Relaxed structures from a DFT study of Al(C2H5)2I adsorbed on Al-terminated γ-TiAl(110)

They can include metastable forms and reference structures, such as a clean host or a free molecule. Learned potentials proposed many of the starting structures, and made any amorphous part.

A slab (Al49C4H10ITi36), relaxed in rev-vdW-DF2 with the first 48 atoms held:
100
Lattice="12.1905 0 0 -4.0635 11.2331 0 0 0 27.5" pbc="T T F"
Al 0 1.404 6
Al 4.064 1.404 6
Al 8.127 1.404 6
Al 0 4.212 6
Al 4.064 4.212 6
Al 8.127 4.212 6
Al 0 7.021 6
Al 4.064 7.021 6
Al 8.127 7.021 6
Al 0 9.829 6
Al 4.064 9.829 6
Al 8.127 9.829 6
Ti 2.032 0 7.404
Ti 6.095 0 7.404
Ti 10.159 0 7.404
Ti 2.032 2.808 7.404
Ti 6.095 2.808 7.404
Ti 10.159 2.808 7.404
Ti -2.032 5.617 7.404
Ti 2.032 5.617 7.404
Ti 6.095 5.617 7.404
Ti -2.032 8.425 7.404
Ti 2.032 8.425 7.404
Ti 6.095 8.425 7.404
Al 0 1.404 8.808
Al 4.064 1.404 8.808
Al 8.127 1.404 8.808
Al 0 4.212 8.808
Al 4.064 4.212 8.808
Al 8.127 4.212 8.808
Al 0 7.021 8.808
Al 4.064 7.021 8.808
Al 8.127 7.021 8.808
Al 0 9.829 8.808
Al 4.064 9.829 8.808
Al 8.127 9.829 8.808
Ti 2.032 0 10.212
Ti 6.095 0 10.212
Ti 10.159 0 10.212
Ti 2.032 2.808 10.212
Ti 6.095 2.808 10.212
Ti 10.159 2.808 10.212
Ti -2.032 5.617 10.212
Ti 2.032 5.617 10.212
Ti 6.095 5.617 10.212
Ti -2.032 8.425 10.212
Ti 2.032 8.425 10.212
Ti 6.095 8.425 10.212
Al -0.003 1.389 11.637
Al 4.059 1.399 11.639
Al 8.13 1.43 11.623
Al -0.002 4.203 11.624
Al 4.057 4.201 11.628
Al 8.136 4.237 11.63
Al 0.009 7.023 11.642
Al 4.051 7.002 11.608
Al 8.141 7.037 11.648
Al 0.005 9.84 11.629
Al 4.057 9.838 11.605
Al 8.125 9.81 11.646
Ti 6.142 0.025 13.019
Ti 10.11 0.005 13.018
Ti 2.023 2.774 13.049
Ti 6.114 2.828 13.04
Ti 10.143 2.834 13.035
Ti 2.025 5.592 13.021
Ti 6.048 5.631 13.03
Ti 2.07 8.424 12.986
Ti 5.989 8.416 13.031
Ti -1.959 5.656 13.08
Ti -1.954 8.43 13.086
Ti -2.046 11.201 13.083
Al -0.01 4.174 14.348
Al 7.984 9.844 14.33
Al 0.138 9.875 14.337
Al -0.04 1.386 14.358
Al 4.094 1.401 14.354
Al 8.13 1.422 14.361
Al 4.056 4.201 14.363
Al 8.128 4.212 14.421
Al 4.008 7.003 14.371
Al 8.056 7.103 14.409
Al 4.038 9.833 14.356
Al 0.175 7.023 14.712
Al -2.035 8.762 15.647
C 0.491 6.898 16.715
I 8.138 5.662 16.837
H 1.001 5.924 16.843
H 2.329 8.076 16.834
H 0.877 9.002 17.224
H -0.468 6.794 17.253
C 1.345 8.006 17.331
C -2.449 9.323 17.513
H 8.636 9.354 17.527
H -2.13 10.383 17.539
H 1.53 7.847 18.407
H -2.241 7.527 18.753
C -1.943 8.585 18.757
H -0.849 8.621 18.838
H -2.355 9.037 19.674

A slab (Al49C4H10ITi36), relaxed in rev-vdW-DF2 with the first 48 atoms held:
100
Lattice="12.1905 0 0 -4.0635 11.2331 0 0 0 27.5" pbc="T T F"
Al 0 1.404 6
Al 4.064 1.404 6
Al 8.127 1.404 6
Al 0 4.212 6
Al 4.064 4.212 6
Al 8.127 4.212 6
Al 0 7.021 6
Al 4.064 7.021 6
Al 8.127 7.021 6
Al 0 9.829 6
Al 4.064 9.829 6
Al 8.127 9.829 6
Ti 2.032 0 7.404
Ti 6.095 0 7.404
Ti 10.159 0 7.404
Ti 2.032 2.808 7.404
Ti 6.095 2.808 7.404
Ti 10.159 2.808 7.404
Ti -2.032 5.617 7.404
Ti 2.032 5.617 7.404
Ti 6.095 5.617 7.404
Ti -2.032 8.425 7.404
Ti 2.032 8.425 7.404
Ti 6.095 8.425 7.404
Al 0 1.404 8.808
Al 4.064 1.404 8.808
Al 8.127 1.404 8.808
Al 0 4.212 8.808
Al 4.064 4.212 8.808
Al 8.127 4.212 8.808
Al 0 7.021 8.808
Al 4.064 7.021 8.808
Al 8.127 7.021 8.808
Al 0 9.829 8.808
Al 4.064 9.829 8.808
Al 8.127 9.829 8.808
Ti 2.032 0 10.212
Ti 6.095 0 10.212
Ti 10.159 0 10.212
Ti 2.032 2.808 10.212
Ti 6.095 2.808 10.212
Ti 10.159 2.808 10.212
Ti -2.032 5.617 10.212
Ti 2.032 5.617 10.212
Ti 6.095 5.617 10.212
Ti -2.032 8.425 10.212
Ti 2.032 8.425 10.212
Ti 6.095 8.425 10.212
Al 0.006 1.413 11.641
Al 4.061 1.406 11.628
Al 8.128 1.4 11.614
Al 8.126 4.229 11.622
Al 0.004 7.015 11.632
Al 4.056 7.017 11.624
Al 8.13 7.024 11.634
Al -0.002 9.832 11.635
Al 4.062 9.819 11.624
Al 8.129 9.832 11.635
Al 0.011 4.203 11.655
Al 4.056 4.201 11.665
Ti 6.14 2.81 13.01
Ti 10.102 2.822 13.029
Ti 6.082 5.618 13.04
Ti -2.027 8.439 13.048
Ti 2.022 8.408 13.033
Ti 6.095 8.42 13.035
Ti 2.065 11.223 13.027
Ti 6.07 11.228 13.03
Ti 2.025 0.015 13.055
Ti 2.049 2.8 13.145
Ti -2.022 5.617 13.058
Ti 2.041 5.59 13.089
Al -0.094 1.389 14.336
Al 4.15 1.378 14.31
Al 4.055 7.043 14.334
Al 8.121 1.404 14.363
Al 8.106 4.226 14.379
Al 0.002 7.032 14.356
Al 8.123 7.02 14.362
Al 0.017 9.842 14.353
Al 4.063 9.82 14.351
Al 8.107 9.833 14.358
Al -0.079 4.21 14.511
Al 4.187 4.2 14.725
Al 2.004 2.578 15.807
C 4.418 4.382 16.747
H 6.524 3.822 16.898
H 4.607 5.462 16.904
H 3.581 1.067 17.096
H 1.933 0.48 17.162
H 5.418 2.483 17.217
I 0.154 4.249 17.246
C 2.546 1.389 17.324
H 3.475 4.195 17.295
C 5.556 3.567 17.363
H 5.658 3.745 18.447
C 2.457 1.839 18.781
H 3.067 2.735 18.973
H 1.423 2.084 19.065
H 2.809 1.051 19.467

A slab (Al49C4H10ITi36), relaxed in rev-vdW-DF2 with the first 48 atoms held:
100
Lattice="12.1905 0 0 -4.0635 11.2331 0 0 0 27.5" pbc="T T F"
Al 0 1.404 6
Al 4.064 1.404 6
Al 8.127 1.404 6
Al 0 4.212 6
Al 4.064 4.212 6
Al 8.127 4.212 6
Al 0 7.021 6
Al 4.064 7.021 6
Al 8.127 7.021 6
Al 0 9.829 6
Al 4.064 9.829 6
Al 8.127 9.829 6
Ti 2.032 0 7.404
Ti 6.095 0 7.404
Ti 10.159 0 7.404
Ti 2.032 2.808 7.404
Ti 6.095 2.808 7.404
Ti 10.159 2.808 7.404
Ti -2.032 5.617 7.404
Ti 2.032 5.617 7.404
Ti 6.095 5.617 7.404
Ti -2.032 8.425 7.404
Ti 2.032 8.425 7.404
Ti 6.095 8.425 7.404
Al 0 1.404 8.808
Al 4.064 1.404 8.808
Al 8.127 1.404 8.808
Al 0 4.212 8.808
Al 4.064 4.212 8.808
Al 8.127 4.212 8.808
Al 0 7.021 8.808
Al 4.064 7.021 8.808
Al 8.127 7.021 8.808
Al 0 9.829 8.808
Al 4.064 9.829 8.808
Al 8.127 9.829 8.808
Ti 2.032 0 10.212
Ti 6.095 0 10.212
Ti 10.159 0 10.212
Ti 2.032 2.808 10.212
Ti 6.095 2.808 10.212
Ti 10.159 2.808 10.212
Ti -2.032 5.617 10.212
Ti 2.032 5.617 10.212
Ti 6.095 5.617 10.212
Ti -2.032 8.425 10.212
Ti 2.032 8.425 10.212
Ti 6.095 8.425 10.212
Al -0.005 1.395 11.64
Al 4.063 1.409 11.613
Al 8.128 1.402 11.63
Al -0.001 4.209 11.633
Al 4.065 4.223 11.623
Al 8.129 4.208 11.636
Al -0.003 7.017 11.634
Al 4.072 7.025 11.624
Al 8.124 7.026 11.632
Al 0 9.812 11.621
Al 4.071 9.84 11.666
Al 8.117 9.838 11.655
Ti 2.058 2.815 13.028
Ti 6.061 2.818 13.027
Ti 2.033 5.622 13.035
Ti 6.106 5.634 13.033
Ti 10.154 5.601 13.048
Ti 2.042 8.423 13.038
Ti -1.974 11.219 13.027
Ti 1.984 11.231 13.008
Ti 10.143 0.009 13.135
Ti 10.167 2.792 13.054
Ti -2.042 8.424 13.057
Ti 6.088 8.451 13.091
Al 0.102 1.421 14.335
Al 8.038 1.431 14.315
Al 4.075 6.998 14.334
Al 4.068 1.404 14.362
Al 0.022 4.209 14.353
Al 4.064 4.222 14.351
Al 8.111 4.197 14.355
Al 0.004 7.021 14.363
Al 8.126 7.009 14.358
Al 0.019 9.814 14.379
Al 8.213 9.833 14.523
Al 3.934 9.84 14.727
Al 10.19 0.247 15.774
C 3.664 9.632 16.74
H 3.38 8.57 16.866
H 1.609 10.361 16.888
H 10.948 3.063 17.065
H 6.883 0.364 17.245
I 8.023 9.753 17.241
H 8.774 1.799 17.257
H 4.618 9.731 17.29
C 9.733 1.274 17.424
C 2.591 10.526 17.364
C 10.807 2.289 17.838
H -0.407 1.805 18.004
H 9.551 0.551 18.236
H 2.467 10.334 18.443
H 10.537 2.81 18.771

A slab (Al49C4H10ITi36), relaxed in rev-vdW-DF2 with the first 48 atoms held:
100
Lattice="12.1905 0 0 -4.0635 11.2331 0 0 0 27.5" pbc="T T F"
Al 0 1.404 6
Al 4.064 1.404 6
Al 8.127 1.404 6
Al 0 4.212 6
Al 4.064 4.212 6
Al 8.127 4.212 6
Al 0 7.021 6
Al 4.064 7.021 6
Al 8.127 7.021 6
Al 0 9.829 6
Al 4.064 9.829 6
Al 8.127 9.829 6
Ti 2.032 0 7.404
Ti 6.095 0 7.404
Ti 10.159 0 7.404
Ti 2.032 2.808 7.404
Ti 6.095 2.808 7.404
Ti 10.159 2.808 7.404
Ti -2.032 5.617 7.404
Ti 2.032 5.617 7.404
Ti 6.095 5.617 7.404
Ti -2.032 8.425 7.404
Ti 2.032 8.425 7.404
Ti 6.095 8.425 7.404
Al 0 1.404 8.808
Al 4.064 1.404 8.808
Al 8.127 1.404 8.808
Al 0 4.212 8.808
Al 4.064 4.212 8.808
Al 8.127 4.212 8.808
Al 0 7.021 8.808
Al 4.064 7.021 8.808
Al 8.127 7.021 8.808
Al 0 9.829 8.808
Al 4.064 9.829 8.808
Al 8.127 9.829 8.808
Ti 2.032 0 10.212
Ti 6.095 0 10.212
Ti 10.159 0 10.212
Ti 2.032 2.808 10.212
Ti 6.095 2.808 10.212
Ti 10.159 2.808 10.212
Ti -2.032 5.617 10.212
Ti 2.032 5.617 10.212
Ti 6.095 5.617 10.212
Ti -2.032 8.425 10.212
Ti 2.032 8.425 10.212
Ti 6.095 8.425 10.212
Al -0.004 1.414 11.624
Al 4.067 1.398 11.647
Al 8.13 1.403 11.649
Al 0.003 4.22 11.631
Al 4.066 4.199 11.645
Al 8.123 4.21 11.632
Al 0.004 7.031 11.633
Al 4.062 7.01 11.621
Al 8.124 7.013 11.631
Al 0.001 9.839 11.636
Al 4.06 9.84 11.62
Al 8.123 9.821 11.619
Ti 10.187 0.008 13.02
Ti 2.013 2.801 13.049
Ti 10.163 2.828 13.048
Ti -2.012 5.631 13.04
Ti 2.039 5.623 13.045
Ti 6.074 5.593 13.048
Ti -2.046 8.43 13.048
Ti 2.029 8.442 13.027
Ti 6.104 8.415 13.008
Ti -2.096 11.231 13.043
Ti 6.145 0.009 13.105
Ti 6.109 2.772 13.095
Al 8.144 4.245 14.332
Al -0.033 9.839 14.333
Al -0.028 1.413 14.374
Al 3.989 1.393 14.354
Al 0.002 4.225 14.365
Al 4.052 4.188 14.379
Al 0.018 7.041 14.368
Al 4.064 6.99 14.43
Al 8.102 7.016 14.357
Al 8.091 9.818 14.367
Al 4.128 9.852 14.398
Al 8.296 1.449 14.553
Al 6.304 0.358 15.766
H 9.143 1.515 16.635
C 8.042 1.412 16.731
H 7.751 3.572 16.904
I 4.13 8.404 16.872
H 0.728 10.157 17.141
H 7.979 0.52 17.385
H 4.356 0.602 17.395
C 7.481 2.648 17.445
C 1.16 11.147 17.392
H 6.38 2.641 17.503
H 7.871 2.746 18.471
H 2.626 10.383 18.831
C 1.785 11.091 18.789
H 6.224 0.84 19.112
H 1.051 10.764 19.543

A slab (Al49C4H10ITi36), relaxed in rev-vdW-DF2 with the first 48 atoms held:
100
Lattice="12.1905 0 0 -4.0635 11.2331 0 0 0 27.5" pbc="T T F"
Al 0 1.404 6
Al 4.064 1.404 6
Al 8.127 1.404 6
Al 0 4.212 6
Al 4.064 4.212 6
Al 8.127 4.212 6
Al 0 7.021 6
Al 4.064 7.021 6
Al 8.127 7.021 6
Al 0 9.829 6
Al 4.064 9.829 6
Al 8.127 9.829 6
Ti 2.032 0 7.404
Ti 6.095 0 7.404
Ti 10.159 0 7.404
Ti 2.032 2.808 7.404
Ti 6.095 2.808 7.404
Ti 10.159 2.808 7.404
Ti -2.032 5.617 7.404
Ti 2.032 5.617 7.404
Ti 6.095 5.617 7.404
Ti -2.032 8.425 7.404
Ti 2.032 8.425 7.404
Ti 6.095 8.425 7.404
Al 0 1.404 8.808
Al 4.064 1.404 8.808
Al 8.127 1.404 8.808
Al 0 4.212 8.808
Al 4.064 4.212 8.808
Al 8.127 4.212 8.808
Al 0 7.021 8.808
Al 4.064 7.021 8.808
Al 8.127 7.021 8.808
Al 0 9.829 8.808
Al 4.064 9.829 8.808
Al 8.127 9.829 8.808
Ti 2.032 0 10.212
Ti 6.095 0 10.212
Ti 10.159 0 10.212
Ti 2.032 2.808 10.212
Ti 6.095 2.808 10.212
Ti 10.159 2.808 10.212
Ti -2.032 5.617 10.212
Ti 2.032 5.617 10.212
Ti 6.095 5.617 10.212
Ti -2.032 8.425 10.212
Ti 2.032 8.425 10.212
Ti 6.095 8.425 10.212
Al -0.007 1.421 11.605
Al 4.073 1.391 11.646
Al 8.135 1.403 11.645
Al 0.004 4.226 11.625
Al 4.063 4.201 11.634
Al 8.122 4.21 11.623
Al 0.007 7.039 11.638
Al 4.057 7.016 11.643
Al 8.123 7.003 11.621
Al 4.069 9.819 11.627
Al 8.12 9.816 11.604
Al 0.002 9.848 11.651
Ti 1.926 0.005 13.025
Ti 1.988 2.804 13.023
Ti 10.16 2.825 13.018
Ti -2.024 5.622 13.03
Ti 6.079 5.583 13.046
Ti -2.077 8.418 13.025
Ti 6.132 8.396 13.019
Ti 6.141 11.232 12.983
Ti 6.171 0.003 13.074
Ti 6.144 2.769 13.087
Ti 2.031 5.64 13.055
Ti 2.029 8.467 13.085
Al 8.13 4.231 14.345
Al -0.139 9.821 14.34
Al 4.203 9.796 14.332
Al 3.975 1.326 14.409
Al -0.042 1.419 14.364
Al -0.002 4.22 14.364
Al 4.054 4.237 14.433
Al -0.022 7.038 14.363
Al 4.082 7.032 14.364
Al 8.122 7 14.352
Al 8.099 9.819 14.357
Al 8.33 1.398 14.718
Al 2.037 10.947 15.626
C 8.715 1.499 16.717
H 9.821 1.51 16.744
I 3.893 2.778 16.831
H 8.513 3.661 17.01
H 8.419 0.569 17.233
H 7.053 2.746 17.429
C 8.154 2.713 17.458
H 0.381 9.023 17.544
C 1.866 10.642 17.578
H -0.326 10.641 17.73
H 2.711 10.001 17.886
C 0.534 10.01 18.01
H 6.08 0.377 18.085
H 8.46 2.737 18.518
H 0.488 9.866 19.102

A slab (Al49C4H10ITi36), relaxed in rev-vdW-DF2 with the first 48 atoms held:
100
Lattice="12.1905 0 0 -4.0635 11.2331 0 0 0 27.5" pbc="T T F"
Al 0 1.404 6
Al 4.064 1.404 6
Al 8.127 1.404 6
Al 0 4.212 6
Al 4.064 4.212 6
Al 8.127 4.212 6
Al 0 7.021 6
Al 4.064 7.021 6
Al 8.127 7.021 6
Al 0 9.829 6
Al 4.064 9.829 6
Al 8.127 9.829 6
Ti 2.032 0 7.404
Ti 6.095 0 7.404
Ti 10.159 0 7.404
Ti 2.032 2.808 7.404
Ti 6.095 2.808 7.404
Ti 10.159 2.808 7.404
Ti -2.032 5.617 7.404
Ti 2.032 5.617 7.404
Ti 6.095 5.617 7.404
Ti -2.032 8.425 7.404
Ti 2.032 8.425 7.404
Ti 6.095 8.425 7.404
Al 0 1.404 8.808
Al 4.064 1.404 8.808
Al 8.127 1.404 8.808
Al 0 4.212 8.808
Al 4.064 4.212 8.808
Al 8.127 4.212 8.808
Al 0 7.021 8.808
Al 4.064 7.021 8.808
Al 8.127 7.021 8.808
Al 0 9.829 8.808
Al 4.064 9.829 8.808
Al 8.127 9.829 8.808
Ti 2.032 0 10.212
Ti 6.095 0 10.212
Ti 10.159 0 10.212
Ti 2.032 2.808 10.212
Ti 6.095 2.808 10.212
Ti 10.159 2.808 10.212
Ti -2.032 5.617 10.212
Ti 2.032 5.617 10.212
Ti 6.095 5.617 10.212
Ti -2.032 8.425 10.212
Ti 2.032 8.425 10.212
Ti 6.095 8.425 10.212
Al 0.002 1.413 11.633
Al 4.074 1.394 11.644
Al 0.003 4.212 11.635
Al 4.068 4.214 11.624
Al 8.121 4.207 11.631
Al 0 7.02 11.63
Al 4.064 7.025 11.635
Al 8.125 7.017 11.632
Al 0.004 9.838 11.637
Al 4.057 9.837 11.64
Al 8.128 9.828 11.627
Al 8.116 1.395 11.656
Ti 2.012 0.005 13.04
Ti 10.193 0.009 13.041
Ti 2.056 2.808 13.046
Ti -2.029 5.613 13.037
Ti 2.039 5.622 13.044
Ti 6.086 5.608 13.038
Ti -2.041 8.421 13.038
Ti 2.024 8.432 13.036
Ti 6.109 8.428 13.043
Ti 6.085 2.789 13.073
Ti 10.146 2.808 13.06
Ti 6.085 0.008 13.158
Al 8.122 4.234 14.342
Al -0.012 7.016 14.344
Al 4.099 9.813 14.337
Al 0.01 1.417 14.382
Al 0.008 4.208 14.361
Al 4.064 4.229 14.36
Al 4.068 7.034 14.36
Al 8.127 7.017 14.355
Al -0.038 9.817 14.351
Al 8.133 9.832 14.37
Al 3.992 1.394 14.519
Al 8.202 1.43 14.527
Al 6.342 0.308 15.979
H 9.17 1.537 16.371
H 0.959 8.574 16.713
C 8.13 1.406 16.752
H 7.459 3.492 16.955
I 4.152 1.884 17.206
H 8.279 0.526 17.404
H 3.118 9.611 17.411
C 2.186 10.208 17.469
C 7.793 2.65 17.587
C 0.981 9.277 17.563
H 0.028 9.834 17.565
H 8.663 2.997 18.167
H 6.975 2.451 18.291
H 2.269 10.812 18.392
H 0.996 8.661 18.478
